Relaxed surfaces of PtAu2 (P-3m1)

Miller indices refer to the conventional cell with roughly a = 2.9 Å, c = 7.0 Å. A slab's termination, or an adsorbate's site, needn't be the most stable one. Unless it was free, the lattice is the bulk crystal's, which may come from another functional.

A (0001) slab (4 Au and 2 Pt atoms), relaxed in RPBE:
6
Lattice="2.9012 0 0 -1.4506 2.5125 0 0 0 26.1561" pbc="T T F"
Au 1.451 0.837 7.101
Pt 0 0 9.496
Au 0 1.675 11.858
Au 1.451 0.837 14.298
Pt 0 0 16.661
Au 0 1.675 19.055

A (0001) slab with H added as an adsorbate (12 Au, 1 H and 6 Pt atoms), relaxed in RPBE with the first 12 atoms held:
19
Lattice="0 5.0249 0 -4.3517 2.5125 0 0 0 26.1561" pbc="T T F"
Au -1.451 0.837 5.851
Au -2.901 3.35 5.851
Au 0 3.35 5.851
Pt 0 0 8.246
Pt -1.451 2.512 8.246
Pt -2.901 5.025 8.246
Au -2.901 1.675 10.608
Au 0 1.675 10.608
Au -1.451 4.187 10.608
Au -1.451 0.837 13.048
Au -2.901 3.35 13.048
Au 0 3.35 13.048
Pt -4.344 2.508 15.417
Pt -1.451 2.521 15.417
Pt -2.909 5.021 15.417
Au -2.919 1.685 17.833
Au -4.334 4.198 17.833
Au -1.451 4.167 17.833
H -1.451 0.837 18.685

A (0001) slab with H added as an adsorbate (12 Au, 1 H and 6 Pt atoms), relaxed in RPBE with the first 12 atoms held:
19
Lattice="0 5.0249 0 -4.3517 2.5125 0 0 0 26.1561" pbc="T T F"
Au -1.451 0.837 5.851
Au -2.901 3.35 5.851
Au 0 3.35 5.851
Pt 0 0 8.246
Pt -1.451 2.512 8.246
Pt -2.901 5.025 8.246
Au -2.901 1.675 10.608
Au 0 1.675 10.608
Au -1.451 4.187 10.608
Au -1.451 0.837 13.048
Au -2.901 3.35 13.048
Au 0 3.35 13.048
Pt 0 0 15.387
Pt -1.451 2.512 15.432
Pt -2.901 5.025 15.432
Au -2.903 1.676 17.846
Au 0 1.673 17.846
Au -1.449 4.189 17.846
H 0 0 18.756

A (0001) slab with O2H added as an adsorbate (12 Au, 1 H, 2 O and 6 Pt atoms), relaxed in RPBE with the first 12 atoms held:
21
Lattice="0 5.0249 0 -4.3517 2.5125 0 0 0 26.1561" pbc="T T F"
Au -1.451 0.837 5.851
Au -2.901 3.35 5.851
Au 0 3.35 5.851
Pt 0 0 8.246
Pt -1.451 2.512 8.246
Pt -2.901 5.025 8.246
Au -2.901 1.675 10.608
Au 0 1.675 10.608
Au -1.451 4.187 10.608
Au -1.451 0.837 13.048
Au -2.901 3.35 13.048
Au 0 3.35 13.048
Pt -0.008 0.026 15.42
Pt -1.433 2.497 15.412
Pt -2.923 5.011 15.408
Au -1.461 4.168 17.745
Au -2.908 6.683 17.737
Au -0.008 1.654 17.93
O -4.226 4.362 20.087
O -0.786 1.027 20.806
H -0.239 0.24 21.017

A (0001) slab with O2H added as an adsorbate (12 Au, 1 H, 2 O and 6 Pt atoms), relaxed in RPBE with the first 12 atoms held:
21
Lattice="0 5.0249 0 -4.3517 2.5125 0 0 0 26.1561" pbc="T T F"
Au -1.451 0.837 5.851
Au -2.901 3.35 5.851
Au 0 3.35 5.851
Pt 0 0 8.246
Pt -1.451 2.512 8.246
Pt -2.901 5.025 8.246
Au -2.901 1.675 10.608
Au 0 1.675 10.608
Au -1.451 4.187 10.608
Au -1.451 0.837 13.048
Au -2.901 3.35 13.048
Au 0 3.35 13.048
Pt -1.488 2.525 15.424
Pt -2.906 5.023 15.386
Pt -0.005 4.987 15.427
Au -0.065 1.648 17.701
Au -1.549 4.117 17.825
Au -3.019 6.662 17.831
O -2.223 5.476 19.736
O -1.011 1.061 20.287
H -1.376 1.871 20.698
